Relaxed structures: R-3m RbLuS2(0001) on P4/nmm BaHfN2(001)

6 cells of RbLuS2(0001) on 5 of BaHfN2(001), with [11-20] along [100]; the film is strained by +4.4% and +0.5% in the plane and −1.2% along its normal. The learned potential PET-MAD placed the film on the substrate, for up to three pairs of terminations. DFT then relaxed up to 6 Å on each side of the interface, with the rest of the substrate held and the rest of the film rigid, and the same atoms of each slab alone.

The interface (30 Ba, 30 Hf, 18 Lu, 60 N, 18 Rb and 36 S atoms), relaxed in r2SCAN+rVV10:
192
Lattice="4.1228 0 0 0 20.6139 0 0 0 60.48" pbc="T T F"
Ba 0.004 2.057 6.768
Ba 0.004 6.18 6.768
Ba 0.004 10.303 6.768
Ba 0.004 14.426 6.768
Ba 0.004 18.548 6.768
N 2.055 4.116 7.117
N 2.055 8.239 7.117
N 2.055 12.362 7.117
N 2.055 16.484 7.117
N 2.055 20.607 7.117
Hf 2.061 4.12 9.08
Hf 2.061 8.243 9.08
Hf 2.061 12.366 9.08
Hf 2.061 16.489 9.08
Hf 2.061 20.611 9.08
N 0 -0.001 9.801
N 2.062 2.059 9.803
N 0 4.122 9.801
N 2.062 6.182 9.803
N 0 8.244 9.801
N 2.062 10.305 9.803
N 0 12.367 9.801
N 2.062 14.428 9.803
N 0 16.49 9.801
N 2.062 18.55 9.803
Hf 0.001 2.061 10.513
Hf 0.001 6.184 10.513
Hf 0.001 10.306 10.513
Hf 0.001 14.429 10.513
Hf 0.001 18.552 10.513
N 0 2.061 12.491
N 0 6.184 12.491
N 0 10.307 12.491
N 0 14.43 12.491
N 0 18.553 12.491
Ba 2.061 0 12.709
Ba 2.061 4.123 12.709
Ba 2.061 8.246 12.709
Ba 2.061 12.368 12.709
Ba 2.061 16.491 12.709
Ba 0 2.061 15.24
Ba 0 6.184 15.24
Ba 0 10.307 15.24
Ba 0 14.43 15.24
Ba 0 18.553 15.24
N 2.061 0 15.458
N 2.061 4.123 15.458
N 2.061 8.246 15.458
N 2.061 12.368 15.458
N 2.061 16.491 15.458
Hf 2.061 0 17.438
Hf 2.061 4.123 17.438
Hf 2.061 8.246 17.438
Hf 2.061 12.368 17.438
Hf 2.061 16.491 17.438
N 0 0 18.152
N 2.061 2.061 18.152
N 0 4.123 18.152
N 2.061 6.184 18.152
N 0 8.246 18.152
N 2.061 10.307 18.152
N 0 12.368 18.152
N 2.061 14.43 18.152
N 0 16.491 18.152
N 2.061 18.553 18.152
Hf 0 2.061 18.867
Hf 0 6.184 18.867
Hf 0 10.307 18.867
Hf 0 14.43 18.867
Hf 0 18.553 18.867
N 0 2.061 20.847
N 0 6.184 20.847
N 0 10.307 20.847
N 0 14.43 20.847
N 0 18.553 20.847
Ba 2.061 0 21.064
Ba 2.061 4.123 21.064
Ba 2.061 8.246 21.064
Ba 2.061 12.368 21.064
Ba 2.061 16.491 21.064
Ba 0 2.061 23.596
Ba 0 6.184 23.596
Ba 0 10.307 23.596
Ba 0 14.43 23.596
Ba 0 18.553 23.596
N 2.061 0 23.814
N 2.061 4.123 23.814
N 2.061 8.246 23.814
N 2.061 12.368 23.814
N 2.061 16.491 23.814
Hf 2.059 0.02 25.788
Hf 2.06 4.109 25.789
Hf 2.065 8.256 25.782
Hf 2.062 12.367 25.795
Hf 2.063 16.474 25.782
N 4.119 0.016 26.491
N 2.058 2.063 26.501
N 4.119 4.115 26.473
N 2.065 6.192 26.488
N 0.003 8.256 26.529
N 2.066 10.305 26.514
N 4.12 12.367 26.468
N 2.064 14.428 26.516
N 0.001 16.474 26.524
N 2.062 18.547 26.477
Hf 4.114 2.075 27.25
Hf 0.007 6.158 27.182
Hf 0.006 10.344 27.238
Hf 0.003 14.387 27.243
Hf 0.002 18.571 27.165
N 4.117 6.196 29.145
N 4.111 18.547 29.123
N 4.043 2.071 29.215
Ba 2.074 8.199 29.221
N 4.093 10.294 29.209
N 4.083 14.433 29.215
Ba 2.077 16.538 29.239
Ba 2.125 20.497 29.535
Ba 2.186 4.269 29.683
Ba 2.309 12.348 29.855
Rb 0.048 8.86 31.957
Rb 0.056 15.702 32.001
Rb 0.088 1.865 32.055
S 0.065 4.301 33.897
S 2.118 7.716 33.929
S 0.059 11.21 33.892
S 2.14 0.788 34.009
S 2.123 14.575 33.96
S 0.068 18.04 34.006
Lu 2.13 3.18 35.342
Lu 0.06 6.574 35.316
Lu 2.12 10.061 35.319
Lu 0.061 13.443 35.355
Lu 2.127 16.921 35.378
Lu 0.073 20.288 35.402
S 0.069 2.04 36.747
S 2.123 5.471 36.735
S 0.059 8.903 36.712
S 2.122 12.323 36.751
S 0.065 15.742 36.769
S 2.132 19.193 36.812
Rb 2.125 0.915 39.09
Rb 0.064 4.35 39.09
Rb 2.125 7.786 39.09
Rb 0.064 11.222 39.09
Rb 2.125 14.657 39.09
Rb 0.064 18.093 39.09
S 2.124 3.198 41.444
S 0.062 6.633 41.444
S 2.124 10.069 41.444
S 0.062 13.505 41.444
S 2.124 16.94 41.444
S 0.062 20.376 41.444
Lu 0.064 2.06 42.844
Lu 2.125 5.496 42.844
Lu 0.064 8.931 42.844
Lu 2.125 12.367 42.844
Lu 0.064 15.803 42.844
Lu 2.125 19.238 42.844
S 2.125 0.92 44.244
S 0.064 4.356 44.244
S 2.125 7.792 44.244
S 0.064 11.227 44.244
S 2.125 14.663 44.244
S 0.064 18.099 44.244
Rb 2.125 3.205 46.595
Rb 0.064 6.641 46.595
Rb 2.125 10.076 46.595
Rb 0.064 13.512 46.595
Rb 2.125 16.948 46.595
Rb 0.064 20.383 46.595
S 0.061 2.106 48.892
S 2.123 5.521 48.889
S 0.061 8.978 48.892
S 2.123 12.393 48.889
S 0.061 15.849 48.892
S 2.123 19.264 48.889
Lu 2.119 0.94 50.303
Lu 0.059 4.415 50.321
Lu 2.119 7.811 50.303
Lu 0.059 11.287 50.321
Lu 2.119 14.682 50.303
Lu 0.059 18.158 50.321
S 2.123 3.265 51.73
S 0.063 6.698 51.719
S 2.123 10.136 51.73
S 0.063 13.569 51.719
S 2.123 17.008 51.73
S 0.063 20.441 51.719
Rb 0.062 2.134 53.769
Rb 0.062 9.005 53.769
Rb 0.062 15.876 53.769

The strained slab of R-3m RbLuS2(0001) alone (18 Lu, 18 Rb and 36 S atoms), relaxed in r2SCAN+rVV10:
72
Lattice="4.1228 0 0 0 20.6139 0 0 0 35.84" pbc="T T F"
Rb 0.058 1.968 7.024
Rb 0.059 8.841 7.024
Rb 0.06 15.71 7.025
S 2.12 0.847 9.022
S 0.058 4.285 9.034
S 2.12 7.719 9.022
S 0.058 11.157 9.034
S 2.12 14.59 9.023
S 0.059 18.028 9.034
Lu 2.12 3.176 10.438
Lu 0.059 6.563 10.425
Lu 2.121 10.048 10.439
Lu 0.059 13.435 10.426
Lu 2.121 16.919 10.439
Lu 0.058 20.306 10.425
S 0.059 2.01 11.834
S 2.12 5.468 11.835
S 0.059 8.881 11.834
S 2.12 12.339 11.836
S 0.059 15.753 11.834
S 2.12 19.21 11.835
Rb 2.122 0.918 14.168
Rb 0.06 4.354 14.168
Rb 2.122 7.79 14.168
Rb 0.06 11.225 14.168
Rb 2.122 14.661 14.168
Rb 0.06 18.097 14.168
S 2.12 3.201 16.521
S 0.059 6.637 16.521
S 2.12 10.073 16.521
S 0.059 13.508 16.521
S 2.12 16.944 16.521
S 0.059 20.38 16.521
Lu 0.06 2.064 17.922
Lu 2.122 5.499 17.922
Lu 0.06 8.935 17.922
Lu 2.122 12.371 17.922
Lu 0.06 15.806 17.922
Lu 2.122 19.242 17.922
S 2.122 0.924 19.322
S 0.06 4.359 19.322
S 2.122 7.795 19.322
S 0.06 11.231 19.322
S 2.122 14.666 19.322
S 0.06 18.102 19.322
Rb 2.122 3.209 21.673
Rb 0.06 6.644 21.673
Rb 2.122 10.08 21.673
Rb 0.06 13.516 21.673
Rb 2.122 16.951 21.673
Rb 0.06 20.387 21.673
S 0.057 2.11 23.97
S 2.119 5.525 23.967
S 0.057 8.982 23.97
S 2.119 12.396 23.967
S 0.057 15.853 23.97
S 2.119 19.268 23.967
Lu 2.115 0.943 25.38
Lu 0.055 4.419 25.398
Lu 2.115 7.815 25.38
Lu 0.055 11.29 25.398
Lu 2.115 14.686 25.38
Lu 0.055 18.162 25.398
S 2.119 3.269 26.807
S 0.059 6.702 26.796
S 2.119 10.14 26.807
S 0.059 13.573 26.796
S 2.119 17.012 26.807
S 0.059 20.444 26.796
Rb 0.058 2.138 28.846
Rb 0.058 9.009 28.846
Rb 0.058 15.88 28.846
